Relaxed point defects in MgAg2Au (I4/mmm)

Each is one defect in a periodic cell, named by the atoms that it adds and removes. Nearby atoms may have rearranged, and its site needn't be the most stable one. Unless it was free, the lattice is the bulk crystal's, which may come from another functional.

One Mg vacancy (Ag24Au12Mg11), relaxed in r2SCAN:
47
Lattice="6.0629 6.0629 4.249 6.0629 -6.0629 -4.249 -4.0419 4.0419 -8.498" pbc="T T T"
Ag 2.021 -0.02 -10.67
Au 2.027 -2.021 -8.534
Mg 4.039 -0.004 -8.516
Au 2.018 2.017 -8.499
Au 6.055 2.018 -8.505
Mg 0.011 4.04 -8.496
Ag 4.049 -2.015 -6.378
Ag 2.018 -0.004 -6.38
Ag 6.075 0.012 -6.385
Ag -0.007 2.013 -6.363
Ag 4.044 2.026 -6.367
Ag 8.091 2.051 -6.429
Ag -2.037 4.042 -6.427
Ag 2.018 4.034 -6.368
Ag 6.086 4.045 -6.436
Ag 0.004 6.063 -6.374
Ag 4.04 6.058 -6.371
Au 4.046 0.009 -4.251
Au 8.084 0.004 -4.251
Mg 6.08 2.04 -4.266
Mg 2.026 6.055 -4.25
Mg 6.064 6.051 -4.266
Au 4.03 -4.027 -4.248
Mg 2.02 -2.009 -4.232
Mg 6.058 -2.013 -4.248
Mg -2.021 2.021 -4.249
Mg 2.004 2.002 -4.232
Au 0 4.038 -4.247
Au 4.038 4.033 -4.247
Au 4.054 8.069 -4.25
Ag 4.044 -2.016 -2.127
Ag 8.08 -2.022 -2.124
Ag 1.997 -0.003 -2.062
Ag 6.066 0.008 -2.13
Ag 10.121 0 -2.071
Ag -0.007 1.991 -2.069
Ag 4.04 2.016 -2.131
Ag 8.091 2.029 -2.135
Ag 2.009 4.03 -2.113
Ag 6.065 4.046 -2.118
Ag 4.035 6.057 -2.12
Mg 8.073 0.001 -0.002
Au 2.029 2.024 0.007
Au 6.065 2.025 0.001
Mg 4.044 4.046 0.018
Au 6.057 6.063 0.036
Ag 6.063 4.062 2.172

One Ag vacancy (Ag23Au12Mg12), relaxed in r2SCAN:
47
Lattice="6.0629 6.0629 4.249 6.0629 -6.0629 -4.249 -4.0419 4.0419 -8.498" pbc="T T T"
Mg 2.022 -1.969 -12.704
Au 2.023 -2.019 -8.521
Mg 0.057 0.002 -8.546
Mg 3.989 0.001 -8.542
Au -2.011 2.026 -8.495
Au 2.022 2.021 -8.506
Au 6.052 2.03 -8.495
Mg 4.038 4.038 -8.49
Ag 4.038 -2.025 -6.372
Ag 2.023 -0.008 -6.393
Ag 6.056 -0.013 -6.377
Ag 0.001 2.018 -6.377
Ag 4.04 2.019 -6.375
Ag 8.085 2.029 -6.376
Ag -2.057 4.076 -6.378
Ag 2.018 4.054 -6.36
Ag 6.103 4.082 -6.383
Ag -0.014 6.067 -6.367
Ag 4.053 6.068 -6.37
Mg 2.022 2.021 -4.251
Mg 6.066 2.022 -4.269
Au -0.013 4.036 -4.25
Au 4.054 4.048 -4.26
Mg 6.059 -2.082 -4.202
Mg 2.022 -2.016 -4.239
Au 0.004 0.003 -4.245
Au 4.045 -0.012 -4.248
Au 8.077 -0.015 -4.244
Mg 2.018 6.066 -4.246
Ag 4.08 -2.06 -2.123
Ag 8.046 -2.061 -2.123
Ag 2.023 0.007 -2.113
Ag 6.059 -0.014 -2.123
Ag 10.105 0.004 -2.113
Ag 0 2.024 -2.111
Ag 4.059 2.026 -2.146
Ag 8.068 2.011 -2.128
Ag 2.02 4.04 -2.118
Ag 6.068 4.049 -2.126
Ag 4.046 6.058 -2.137
Mg 4.045 0.003 0.001
Au 2.027 2.025 0.015
Au 6.062 2.023 0.001
Au 10.1 2.022 0.016
Mg 4.045 4.045 0.009
Mg 4.038 8.077 -0.007
Ag 6.063 4.048 2.136

One Au vacancy (Ag24Au11Mg12), relaxed in r2SCAN:
47
Lattice="6.0629 6.0629 4.249 6.0629 -6.0629 -4.249 -4.0419 4.0419 -8.498" pbc="T T T"
Ag 2.021 -0.036 -10.62
Mg 4.003 -4.003 -8.498
Mg 0.039 -0.039 -8.498
Mg 4.002 -0.041 -8.494
Au -2.008 2.011 -8.514
Au 2.022 1.963 -8.496
Au 6.052 2.007 -8.504
Mg 4.024 4.03 -8.495
Ag 4.023 -2.009 -6.363
Ag 2.017 -0.018 -6.358
Ag 6.061 0.008 -6.377
Ag -0.005 2.018 -6.372
Ag 4.043 2.013 -6.37
Ag 8.088 2.039 -6.389
Ag -2.039 4.035 -6.39
Ag 2.021 4.029 -6.369
Ag 6.082 4.03 -6.384
Ag -0.012 6.054 -6.37
Ag 4.052 6.058 -6.375
Mg 6.081 -2.009 -4.252
Au 8.083 0.058 -4.251
Mg 6.102 2.062 -4.253
Mg 2.023 6.041 -4.26
Au 4.042 -4.042 -4.249
Mg 2.023 -2.015 -4.244
Au 4.053 0.014 -4.243
Mg 2.019 2.043 -4.238
Au -0.052 4.042 -4.248
Au 4.094 4.042 -4.25
Ag 4.06 -2.029 -2.135
Ag 8.073 -2.03 -2.131
Ag 2.027 0.002 -2.125
Ag 6.074 0.009 -2.118
Ag 10.087 0.008 -2.114
Ag -0.01 2.026 -2.123
Ag 4.054 2.03 -2.128
Ag 8.084 2.057 -2.127
Ag 6.081 4.049 -2.108
Ag 2.021 4.055 -2.129
Ag 4.047 6.066 -2.126
Mg 4.061 -0.008 -0.009
Au 2.026 2.022 -0.011
Au 6.058 2.02 0.011
Mg 4.023 4.05 0.009
Au 6.05 6.073 0.016
Ag 6.057 4.04 2.125
Mg 6.061 6.057 4.244
